Relaxed crystal structures

Ca3Zn2O5 (R-3m), relaxed in r2SCAN:
{"group": "R-3m", "cell": {"a": 3.223, "c": 39.907}, "sites": [["Ca", "3a", 0, 0, 0], ["Ca", "6c", 0, 0, 0.4056], ["Zn", "6c", 0, 0, 0.1375], ["O", "3b", 0, 0, 0.5], ["O", "6c", 0, 0, 0.2252], ["O", "6c", 0, 0, 0.2977]]}

Ca3Zn2O5 (P21/m), relaxed in r2SCAN:
{"group": "P2_1/m", "cell": {"a": 6.022, "b": 3.279, "c": 13.71, "beta": 101.65}, "sites": [["Ca", "2e", 0.7653, 0.25, 1.0102], ["Ca", "2e", 0.8588, 0.25, 0.3923], ["Ca", "2e", 0.3733, 0.75, 0.4003], ["Zn", "2e", 0.5048, 0.25, 0.1662], ["Zn", "2e", 0.1091, 0.25, 0.2289], ["O", "2e", 0.1479, 0.25, 0.0942], ["O", "2e", 0.5952, 0.75, 0.0991], ["O", "2e", 0.47, 0.25, 0.301], ["O", "2e", 0.0169, 0.75, 0.2964], ["O", "2e", 0.2462, 0.25, 0.5031]]}

Ca3Zn2O5 (P3m1), relaxed in r2SCAN:
{"group": "P3m1", "cell": {"a": 3.337, "c": 107.947}, "sites": [["O", "1a", 0, 0, 0], ["Zn", "1a", 0, 0, 0.0174], ["O", "1b", "1/3", "2/3", 0.0234], ["Zn", "1b", "1/3", "2/3", 0.0415], ["O", "1a", 0, 0, 0.0468], ["Zn", "1a", 0, 0, 0.0651], ["O", "1b", "1/3", "2/3", 0.0703], ["Zn", "1b", "1/3", "2/3", 0.0886], ["O", "1a", 0, 0, 0.0938], ["Zn", "1a", 0, 0, 0.1121], ["O", "1b", "1/3", "2/3", 0.1173], ["Zn", "1b", "1/3", "2/3", 0.1356], ["O", "1a", 0, 0, 0.1408], ["Zn", "1a", 0, 0, 0.159], ["O", "1b", "1/3", "2/3", 0.1642], ["Zn", "1b", "1/3", "2/3", 0.1825], ["O", "1a", 0, 0, 0.1877], ["Zn", "1a", 0, 0, 0.206], ["O", "1b", "1/3", "2/3", 0.2112], ["Zn", "1b", "1/3", "2/3", 0.2295], ["O", "1a", 0, 0, 0.2347], ["Zn", "1a", 0, 0, 0.253], ["O", "1b", "1/3", "2/3", 0.2582], ["Zn", "1b", "1/3", "2/3", 0.2765], ["O", "1a", 0, 0, 0.2818], ["Zn", "1a", 0, 0, 0.3], ["O", "1b", "1/3", "2/3", 0.3053], ["Zn", "1b", "1/3", "2/3", 0.3235], ["O", "1a", 0, 0, 0.329], ["Zn", "1a", 0, 0, 0.3471], ["O", "1b", "1/3", "2/3", 0.3529], ["Zn", "1b", "1/3", "2/3", 0.3707], ["O", "1a", 0, 0, 0.3802], ["Ca", "1c", "2/3", "1/3", 0.3935], ["O", "1b", "1/3", "2/3", 0.406], ["Ca", "1a", 0, 0, 0.4194], ["O", "1c", "2/3", "1/3", 0.4319], ["Ca", "1b", "1/3", "2/3", 0.4453], ["O", "1a", 0, 0, 0.4578], ["Ca", "1c", "2/3", "1/3", 0.4711], ["O", "1b", "1/3", "2/3", 0.4837], ["Ca", "1a", 0, 0, 0.497], ["O", "1c", "2/3", "1/3", 0.5096], ["Ca", "1b", "1/3", "2/3", 0.5229], ["O", "1a", 0, 0, 0.5354], ["Ca", "1c", "2/3", "1/3", 0.5488], ["O", "1b", "1/3", "2/3", 0.5613], ["Ca", "1a", 0, 0, 0.5747], ["O", "1c", "2/3", "1/3", 0.5872], ["Ca", "1b", "1/3", "2/3", 0.6006], ["O", "1a", 0, 0, 0.6131], ["Ca", "1c", "2/3", "1/3", 0.6264], ["O", "1b", "1/3", "2/3", 0.639], ["Ca", "1a", 0, 0, 0.6523], ["O", "1c", "2/3", "1/3", 0.6649], ["Ca", "1b", "1/3", "2/3", 0.6782], ["O", "1a", 0, 0, 0.6908], ["Ca", "1c", "2/3", "1/3", 0.7041], ["O", "1b", "1/3", "2/3", 0.7166], ["Ca", "1a", 0, 0, 0.73], ["O", "1c", "2/3", "1/3", 0.7425], ["Ca", "1b", "1/3", "2/3", 0.7559], ["O", "1a", 0, 0, 0.7684], ["Ca", "1c", "2/3", "1/3", 0.7817], ["O", "1b", "1/3", "2/3", 0.7943], ["Ca", "1a", 0, 0, 0.8076], ["O", "1c", "2/3", "1/3", 0.8202], ["Ca", "1b", "1/3", "2/3", 0.8335], ["O", "1a", 0, 0, 0.8461], ["Ca", "1c", "2/3", "1/3", 0.8594], ["O", "1b", "1/3", "2/3", 0.8719], ["Ca", "1a", 0, 0, 0.8853], ["O", "1c", "2/3", "1/3", 0.8978], ["Ca", "1b", "1/3", "2/3", 0.9112], ["O", "1a", 0, 0, 0.9237], ["Ca", "1c", "2/3", "1/3", 0.9371], ["O", "1b", "1/3", "2/3", 0.9496], ["Ca", "1a", 0, 0, 0.963], ["O", "1c", "2/3", "1/3", 0.9754], ["Ca", "1b", "1/3", "2/3", 0.9891]]}

Ca3Zn2O5 (Pmn21), relaxed in r2SCAN:
{"group": "Pmn2_1", "cell": {"a": 3.311, "b": 66.168, "c": 4.745}, "sites": [["Zn", "2a", 0, 0.9882, 0.7341], ["Zn", "2a", 0, 0.0353, 0.734], ["Zn", "2a", 0, 0.9412, 0.734], ["Zn", "2a", 0, 0.0823, 0.7339], ["Zn", "2a", 0, 0.8942, 0.734], ["Zn", "2a", 0, 0.1292, 0.7332], ["Zn", "2a", 0, 0.8467, 0.7412], ["Zn", "2a", 0, 0.1758, 0.75], ["O", "2a", 0, 0.0118, -0.0037], ["O", "2a", 0, 0.9647, -0.0037], ["O", "2a", 0, 0.0588, -0.0037], ["O", "2a", 0, 0.9177, -0.0038], ["O", "2a", 0, 0.1058, -0.0037], ["O", "2a", 0, 0.8707, -0.0035], ["O", "2a", 0, 0.1527, -0.0022], ["O", "2a", 0, 0.8228, -0.021], ["Ca", "2a", 0, 0.2028, 0.3241], ["Ca", "2a", 0, 0.772, 0.3298], ["Ca", "2a", 0, 0.2542, 0.3307], ["Ca", "2a", 0, 0.72, 0.3308], ["Ca", "2a", 0, 0.3059, 0.3308], ["Ca", "2a", 0, 0.6682, 0.3308], ["Ca", "2a", 0, 0.3576, 0.3308], ["Ca", "2a", 0, 0.6165, 0.3308], ["Ca", "2a", 0, 0.4094, 0.3308], ["Ca", "2a", 0, 0.5647, 0.3308], ["Ca", "2a", 0, 0.4612, 0.3307], ["Ca", "2a", 0, 0.5129, 0.3307], ["O", "2a", 0, 0.2039, 0.8468], ["O", "2a", 0, 0.772, 0.8319], ["O", "2a", 0, 0.2542, 0.831], ["O", "2a", 0, 0.7201, 0.8308], ["O", "2a", 0, 0.3059, 0.8308], ["O", "2a", 0, 0.6682, 0.8308], ["O", "2a", 0, 0.3577, 0.8308], ["O", "2a", 0, 0.6165, 0.8307], ["O", "2a", 0, 0.4094, 0.8307], ["O", "2a", 0, 0.5647, 0.8307], ["O", "2a", 0, 0.4612, 0.8307], ["O", "2a", 0, 0.5129, 0.8307]]}

Ca3Zn2O5 (Pmn21), relaxed in r2SCAN:
{"group": "Pmn2_1", "cell": {"a": 3.356, "b": 63.402, "c": 4.889}, "sites": [["Zn", "2a", 0, 0.0072, -0.0065], ["Zn", "2a", 0, 0.0375, 0.4934], ["Zn", "2a", 0, 0.9482, 0.4935], ["Zn", "2a", 0, 0.9177, -0.0068], ["Zn", "2a", 0, 0.0964, -0.0071], ["Zn", "2a", 0, 0.1272, 0.4933], ["Zn", "2a", 0, 0.8588, 0.4894], ["Zn", "2a", 0, 0.8281, 0], ["O", "2a", 0, 0.0073, 0.3996], ["O", "2a", 0, 0.0374, 0.8995], ["O", "2a", 0, 0.9479, 0.8996], ["O", "2a", 0, 0.918, 0.3991], ["O", "2a", 0, 0.097, 0.3994], ["O", "2a", 0, 0.1264, 0.8983], ["O", "2a", 0, 0.8577, 0.8981], ["O", "2a", 0, 0.8295, 0.3993], ["Ca", "2a", 0, 0.1926, 0.9643], ["Ca", "2a", 0, 0.7801, 0.9584], ["Ca", "2a", 0, 0.2464, 0.9578], ["Ca", "2a", 0, 0.7268, 0.9577], ["Ca", "2a", 0, 0.2999, 0.9577], ["Ca", "2a", 0, 0.6735, 0.9576], ["Ca", "2a", 0, 0.3532, 0.9576], ["Ca", "2a", 0, 0.6201, 0.9576], ["Ca", "2a", 0, 0.4066, 0.9575], ["Ca", "2a", 0, 0.5667, 0.9575], ["Ca", "2a", 0, 0.46, 0.9575], ["Ca", "2a", 0, 0.5133, 0.9575], ["O", "2a", 0, 0.192, 0.4486], ["O", "2a", 0, 0.7795, 0.4573], ["O", "2a", 0, 0.2462, 0.4577], ["O", "2a", 0, 0.7266, 0.4577], ["O", "2a", 0, 0.2998, 0.4576], ["O", "2a", 0, 0.6734, 0.4575], ["O", "2a", 0, 0.3532, 0.4575], ["O", "2a", 0, 0.6201, 0.4575], ["O", "2a", 0, 0.4066, 0.4574], ["O", "2a", 0, 0.5667, 0.4574], ["O", "2a", 0, 0.46, 0.4574], ["O", "2a", 0, 0.5133, 0.4574]]}

Ca3Zn2O5 (Cmc21), relaxed in r2SCAN:
{"group": "Cmc2_1", "cell": {"a": 3.374, "b": 127.098, "c": 4.875}, "sites": [["Zn", "4a", 0, 0.0074, -0.0031], ["Zn", "4a", 0, 0.5148, 0.4969], ["Zn", "4a", 0, 0.5296, -0.0027], ["Zn", "4a", 0, 0.0371, 0.4971], ["Zn", "4a", 0, 0.0518, -0.0016], ["Zn", "4a", 0, 0.5595, 0.4978], ["Zn", "4a", 0, 0.5737, 0], ["Zn", "4a", 0, 0.0821, 0.4981], ["O", "4a", 0, 0.0076, 0.4045], ["O", "4a", 0, 0.5146, 0.9044], ["O", "4a", 0, 0.5299, 0.4049], ["O", "4a", 0, 0.0367, 0.9045], ["O", "4a", 0, 0.0522, 0.4058], ["O", "4a", 0, 0.5588, 0.9047], ["O", "4a", 0, 0.5747, 0.4078], ["O", "4a", 0, 0.0807, 0.909], ["Ca", "4a", 0, 0.0978, 0.9742], ["Ca", "4a", 0, 0.61, 0.4695], ["Ca", "4a", 0, 0.1238, 0.9685], ["Ca", "4a", 0, 0.6369, 0.4685], ["Ca", "4a", 0, 0.1503, 0.9685], ["Ca", "4a", 0, 0.6635, 0.4686], ["Ca", "4a", 0, 0.1769, 0.9686], ["Ca", "4a", 0, 0.6901, 0.4686], ["Ca", "4a", 0, 0.2035, 0.9687], ["Ca", "4a", 0, 0.7167, 0.4687], ["Ca", "4a", 0, 0.2301, 0.9687], ["Ca", "4a", 0, 0.7433, 0.4687], ["O", "4a", 0, 0.0978, 0.4607], ["O", "4a", 0, 0.6102, 0.9673], ["O", "4a", 0, 0.1237, 0.4683], ["O", "4a", 0, 0.6369, 0.9685], ["O", "4a", 0, 0.1503, 0.4685], ["O", "4a", 0, 0.6635, 0.9686], ["O", "4a", 0, 0.1769, 0.4686], ["O", "4a", 0, 0.6901, 0.9687], ["O", "4a", 0, 0.2035, 0.4687], ["O", "4a", 0, 0.7167, 0.9687], ["O", "4a", 0, 0.2301, 0.4687], ["O", "4a", 0, 0.7433, 0.9687]]}

Ca3Zn2O5 (Pbam), relaxed in r2SCAN:
{"group": "Pbam", "cell": {"a": 4.948, "b": 15.966, "c": 3.337}, "sites": [["Ca", "2a", 0, 0, 0], ["Ca", "4h", 0.5071, 0.1082, 0.5], ["Zn", "4g", 0.0404, 0.1887, 0], ["O", "2c", 0, 0.5, 0], ["O", "4h", 0.9908, 0.1072, 0.5], ["O", "4g", 0.4339, 0.1983, 0]]}

Ca3Zn2O5 (Pmn21), relaxed in r2SCAN:
{"group": "Pmn2_1", "cell": {"a": 3.352, "b": 31.774, "c": 4.892}, "sites": [["Zn", "2a", 0, 0.0137, 0.9922], ["Zn", "2a", 0, 0.0757, 0.493], ["Zn", "2a", 0, 0.8967, 0.489], ["Zn", "2a", 0, 0.8352, -0.0001], ["O", "2a", 0, 0.0156, 0.3982], ["O", "2a", 0, 0.0735, 0.8977], ["O", "2a", 0, 0.8942, 0.8974], ["O", "2a", 0, 0.8381, 0.399], ["Ca", "2a", 0, 0.2059, 0.9645], ["Ca", "2a", 0, 0.7394, 0.9586], ["Ca", "2a", 0, 0.3135, 0.958], ["Ca", "2a", 0, 0.6332, 0.9579], ["Ca", "2a", 0, 0.4201, 0.9579], ["Ca", "2a", 0, 0.5267, 0.9579], ["O", "2a", 0, 0.2049, 0.4485], ["O", "2a", 0, 0.7384, 0.4575], ["O", "2a", 0, 0.3129, 0.4578], ["O", "2a", 0, 0.6328, 0.4579], ["O", "2a", 0, 0.4199, 0.4579], ["O", "2a", 0, 0.5265, 0.4579]]}

Ca3Zn2O5 (Pmn21), relaxed in r2SCAN:
{"group": "Pmn2_1", "cell": {"a": 3.31, "b": 33.138, "c": 4.759}, "sites": [["Zn", "2a", 0, 0.9764, 0.734], ["Zn", "2a", 0, 0.07, 0.7334], ["Zn", "2a", 0, 0.8819, 0.7412], ["Zn", "2a", 0, 0.1629, 0.7499], ["O", "2a", 0, 0.0234, 0.9966], ["O", "2a", 0, 0.9297, 0.9968], ["O", "2a", 0, 0.1169, 0.998], ["O", "2a", 0, 0.8343, 0.9792], ["Ca", "2a", 0, 0.2168, 0.3237], ["Ca", "2a", 0, 0.7328, 0.3295], ["Ca", "2a", 0, 0.3194, 0.3305], ["Ca", "2a", 0, 0.6292, 0.3306], ["Ca", "2a", 0, 0.4226, 0.3306], ["Ca", "2a", 0, 0.5258, 0.3306], ["O", "2a", 0, 0.2191, 0.8471], ["O", "2a", 0, 0.7329, 0.8318], ["O", "2a", 0, 0.3195, 0.8308], ["O", "2a", 0, 0.6292, 0.8306], ["O", "2a", 0, 0.4226, 0.8306], ["O", "2a", 0, 0.5259, 0.8306]]}
